Relaxed structures: P42/mnm MoO2(100) on F-43m AgI(110)

9 cells of MoO2(100) on 4 of AgI(110), with [001] along [1-1-2]; the film is strained by +2.1% and −1.7% in the plane and −0.8% along its normal. The learned potential PET-MAD placed the film on the substrate, for up to three pairs of terminations. DFT then relaxed up to 6 Å on each side of the interface, with the rest of the substrate held and the rest of the film rigid, and the same atoms of each slab alone.

The interface (32 Ag, 32 I, 45 Mo and 90 O atoms), relaxed in r2SCAN+rVV10:
199
Lattice="4.6049 6.5123 0 -13.8147 6.5123 0 0 0 44.8" pbc="T T F"
I -0.395 1.716 6.764
I -9.605 8.228 6.764
I -5 8.228 6.764
I -0.395 8.228 6.764
Ag -2.735 2.559 8.095
Ag -11.945 9.072 8.095
Ag -7.34 9.072 8.095
Ag -2.735 9.072 8.095
Ag -13.541 6.713 8.991
Ag -8.936 6.713 8.991
Ag -4.332 6.713 8.991
Ag 0.273 6.713 8.991
I -6.726 5.031 9.272
I -2.121 5.031 9.272
I 2.484 5.031 9.272
I -6.726 11.543 9.272
I 0 1.628 11.47
Ag -6.907 3.256 11.47
Ag -2.302 3.256 11.47
Ag 2.302 3.256 11.47
I -9.21 8.14 11.47
I -4.605 8.14 11.47
I 0 8.14 11.47
Ag -6.907 9.768 11.47
Ag 0 0 13.773
I -6.907 4.884 13.773
I -2.302 4.884 13.773
I 2.302 4.884 13.773
Ag -9.21 6.512 13.773
Ag -4.605 6.512 13.773
Ag 0 6.512 13.773
I -6.907 11.396 13.773
I 0 1.628 16.075
Ag -6.907 3.256 16.075
Ag -2.302 3.256 16.075
Ag 2.302 3.256 16.075
I -9.21 8.14 16.075
I -4.605 8.14 16.075
I 0 8.14 16.075
Ag -6.907 9.768 16.075
Ag 0 0 18.378
I -6.907 4.884 18.378
I -2.302 4.884 18.378
I 2.302 4.884 18.378
Ag -9.21 6.512 18.378
Ag -4.605 6.512 18.378
Ag 0 6.512 18.378
I -6.907 11.396 18.378
I 0.056 1.826 20.526
I -0.046 8.288 20.601
I -8.922 8.122 20.651
Ag -11.231 9.601 20.692
Ag -2.232 3.399 20.78
I -4.467 8.071 20.766
Ag -6.857 3.545 20.903
Ag -6.537 9.915 20.87
Ag -9.718 12.125 21.054
Ag -0.485 5.74 21.706
Ag -9.689 5.849 22.092
Ag -4.974 5.789 22.363
I 1.983 4.933 22.696
I -7.577 11.609 22.79
I -2.553 4.694 23.201
I -7.399 4.879 23.281
O -0.845 1.607 25.505
O 0.668 3.814 25.514
O -4.976 4.55 25.522
O -10.538 5.233 25.511
O -9.094 7.455 25.516
O -1.843 8.827 25.506
O -7.489 9.567 25.509
O 1.997 6.129 25.611
O -3.581 6.816 25.565
Mo 0.146 2.548 26.873
Mo -5.484 3.27 26.876
Mo 1.63 4.727 26.88
Mo -3.978 5.458 26.875
Mo -9.577 6.174 26.872
Mo 3.195 6.933 26.88
Mo -2.428 7.633 26.875
Mo -8.049 8.342 26.87
Mo -6.503 10.507 26.872
O 0.412 0.742 27.619
O 1.935 2.902 27.617
O -3.692 3.627 27.613
O 3.455 5.094 27.585
O -2.159 5.811 27.595
O -7.776 6.527 27.615
O -0.61 7.971 27.624
O -6.244 8.698 27.626
O -4.712 10.868 27.627
O -0.984 3.347 28.078
O -6.609 4.066 28.077
O 0.554 5.505 28.112
O -5.067 6.23 28.102
O -10.698 6.959 28.075
O 2.103 7.688 28.115
O -3.529 8.413 28.095
O -9.169 9.14 28.064
O -7.637 11.306 28.057
Mo -2.666 2.923 29.245
Mo -1.147 5.075 29.243
Mo -6.767 5.799 29.248
Mo -12.393 6.525 29.236
Mo -10.854 8.7 29.238
Mo -3.69 10.152 29.246
Mo -9.324 10.875 29.23
Mo 0.395 7.255 29.252
Mo -5.227 7.978 29.251
O -4.367 2.486 30.24
O -2.836 4.657 30.244
O -8.458 5.377 30.245
O -1.303 6.824 30.237
O -6.924 7.546 30.242
O -12.55 8.269 30.237
O -5.387 9.718 30.244
O -11.019 10.445 30.233
O -9.485 12.613 30.233
O -8.198 10.078 30.546
O -1.549 2.123 30.562
O -0.019 4.289 30.56
O -5.642 5.011 30.56
O -11.267 5.734 30.551
O 1.517 6.464 30.563
O -4.106 7.185 30.561
O -9.732 7.906 30.551
O -2.569 9.355 30.56
Mo 0.125 2.562 31.636
Mo -5.503 3.285 31.636
Mo 1.66 4.732 31.636
Mo -3.968 5.456 31.636
Mo -9.596 6.179 31.636
Mo 3.195 6.903 31.636
Mo -2.433 7.627 31.636
Mo -8.061 8.35 31.636
Mo -6.526 10.521 31.636
O 0.232 0.861 32.749
O 1.767 3.032 32.749
O -3.861 3.755 32.749
O -9.489 4.479 32.749
O 3.302 5.203 32.749
O -2.326 5.926 32.749
O -7.954 6.65 32.749
O -0.791 8.097 32.749
O -6.419 8.82 32.749
O -2.576 1.222 33.004
O -1.041 3.392 33.004
O -6.669 4.116 33.004
O 0.494 5.563 33.004
O -5.134 6.287 33.004
O -10.762 7.01 33.004
O -3.599 8.457 33.004
O -9.227 9.181 33.004
O -7.692 11.352 33.004
Mo -2.699 2.937 34.03
Mo -1.164 5.108 34.03
Mo -6.793 5.832 34.03
Mo -12.421 6.555 34.03
Mo 0.371 7.279 34.03
Mo -5.258 8.002 34.03
Mo -10.886 8.726 34.03
Mo -3.723 10.173 34.03
Mo -9.351 10.897 34.03
O -4.319 2.454 35.231
O -2.784 4.625 35.231
O -8.413 5.348 35.231
O -1.249 6.795 35.231
O -6.878 7.519 35.231
O -12.506 8.242 35.231
O -5.343 9.69 35.231
O -10.971 10.413 35.231
O -9.436 12.584 35.231
O -1.575 2.137 35.539
O -0.04 4.308 35.539
O -5.668 5.031 35.539
O -11.297 5.755 35.539
O 1.495 6.478 35.539
O -4.133 7.202 35.539
O -9.762 7.925 35.539
O -2.599 9.373 35.539
O -8.227 10.096 35.539
Mo 0.145 2.55 36.421
Mo -5.483 3.274 36.421
Mo 1.68 4.721 36.421
Mo -3.948 5.444 36.421
Mo -9.576 6.168 36.421
Mo 3.215 6.892 36.421
Mo -2.413 7.615 36.421
Mo -8.041 8.339 36.421
Mo -6.506 10.509 36.421
O -0.511 1.389 37.783
O 1.024 3.56 37.783
O -4.604 4.283 37.783
O -10.232 5.007 37.783
O 2.559 5.731 37.783
O -3.069 6.454 37.783
O -8.697 7.178 37.783
O -1.534 8.625 37.783
O -7.162 9.348 37.783

The strained slab of P42/mnm MoO2(100) alone (45 Mo and 90 O atoms), relaxed in r2SCAN+rVV10:
135
Lattice="4.6049 6.5123 0 -13.8147 6.5123 0 0 0 25.6" pbc="T T F"
O -0.934 1.641 6.671
O 0.602 3.812 6.67
O -5.027 4.535 6.67
O -10.655 5.259 6.669
O 2.137 5.982 6.668
O -3.492 6.706 6.669
O -9.12 7.429 6.669
O -1.957 8.877 6.67
O -7.585 9.601 6.67
Mo 0.049 2.575 8.031
Mo -5.579 3.298 8.031
Mo 1.585 4.746 8.031
Mo -4.044 5.469 8.031
Mo -9.672 6.192 8.031
Mo 3.118 6.915 8.031
Mo -2.509 7.639 8.031
Mo -8.138 8.363 8.031
Mo -6.602 10.534 8.031
O 0.297 0.771 8.809
O 1.833 2.942 8.809
O -3.795 3.665 8.809
O 3.369 5.112 8.809
O -2.26 5.836 8.809
O -7.888 6.559 8.809
O -0.726 8.007 8.809
O -6.354 8.73 8.809
O -4.818 10.901 8.809
O -1.091 3.38 9.206
O -6.719 4.104 9.206
O 0.445 5.551 9.206
O -5.184 6.275 9.206
O -10.812 6.998 9.206
O 1.979 7.721 9.206
O -3.649 8.445 9.206
O -9.277 9.169 9.206
O -7.742 11.34 9.206
Mo -2.741 2.919 10.404
Mo -1.206 5.089 10.404
Mo -6.834 5.813 10.404
Mo -12.463 6.537 10.404
Mo 0.329 7.26 10.404
Mo -5.299 7.984 10.404
Mo -10.928 8.707 10.404
Mo -3.764 10.155 10.404
Mo -9.392 10.878 10.404
O 1.2 1.761 11.411
O -4.428 2.484 11.411
O 2.735 3.931 11.411
O -2.893 4.655 11.411
O -8.522 5.378 11.411
O 4.27 6.102 11.411
O -1.358 6.826 11.411
O -6.987 7.549 11.411
O -5.452 9.72 11.411
O -1.608 2.118 11.706
O -0.073 4.289 11.706
O -5.701 5.013 11.705
O -11.329 5.736 11.705
O 1.462 6.46 11.705
O -4.166 7.184 11.705
O -9.794 7.907 11.705
O -2.631 9.354 11.705
O -8.259 10.078 11.706
Mo 0.058 2.567 12.797
Mo -5.57 3.29 12.797
Mo 1.593 4.738 12.797
Mo -4.035 5.461 12.797
Mo -9.663 6.185 12.797
Mo 3.128 6.908 12.797
Mo -2.5 7.632 12.797
Mo -8.128 8.355 12.797
Mo -6.593 10.526 12.797
O 0.165 0.866 13.909
O 1.7 3.037 13.909
O -3.928 3.761 13.909
O 3.235 5.208 13.909
O -2.393 5.931 13.909
O -8.022 6.655 13.909
O -0.859 8.102 13.909
O -6.487 8.826 13.909
O -4.952 10.996 13.909
O -1.108 3.397 14.164
O -6.736 4.121 14.164
O 0.427 5.568 14.164
O -5.201 6.292 14.164
O -10.83 7.015 14.164
O 1.962 7.739 14.164
O -3.667 8.463 14.164
O -9.295 9.186 14.164
O -7.76 11.357 14.164
Mo -2.767 2.942 15.19
Mo -1.232 5.113 15.19
Mo -6.86 5.837 15.19
Mo -12.488 6.56 15.19
Mo 0.303 7.284 15.19
Mo -5.325 8.008 15.19
Mo -10.953 8.731 15.19
Mo -3.79 10.178 15.19
Mo -9.418 10.902 15.19
O -4.387 2.459 16.391
O -2.852 4.63 16.391
O -8.48 5.353 16.391
O -1.317 6.801 16.391
O -6.945 7.524 16.391
O -12.573 8.248 16.391
O -5.41 9.695 16.391
O -11.038 10.418 16.391
O -9.503 12.589 16.391
O -1.643 2.142 16.699
O -0.108 4.313 16.699
O -5.736 5.036 16.699
O -11.364 5.76 16.699
O 1.427 6.483 16.699
O -4.201 7.207 16.699
O -9.829 7.931 16.699
O -2.666 9.378 16.699
O -8.294 10.101 16.699
Mo 0.078 2.555 17.582
Mo -5.55 3.279 17.582
Mo 1.613 4.726 17.582
Mo -4.016 5.449 17.582
Mo -9.644 6.173 17.582
Mo 3.148 6.897 17.582
Mo -2.481 7.62 17.582
Mo -8.109 8.344 17.582
Mo -6.574 10.515 17.582
O -0.578 1.394 18.943
O 0.957 3.565 18.943
O -4.671 4.289 18.943
O -10.3 5.012 18.943
O 2.492 5.736 18.943
O -3.136 6.459 18.943
O -8.765 7.183 18.943
O -1.601 8.63 18.943
O -7.23 9.354 18.943
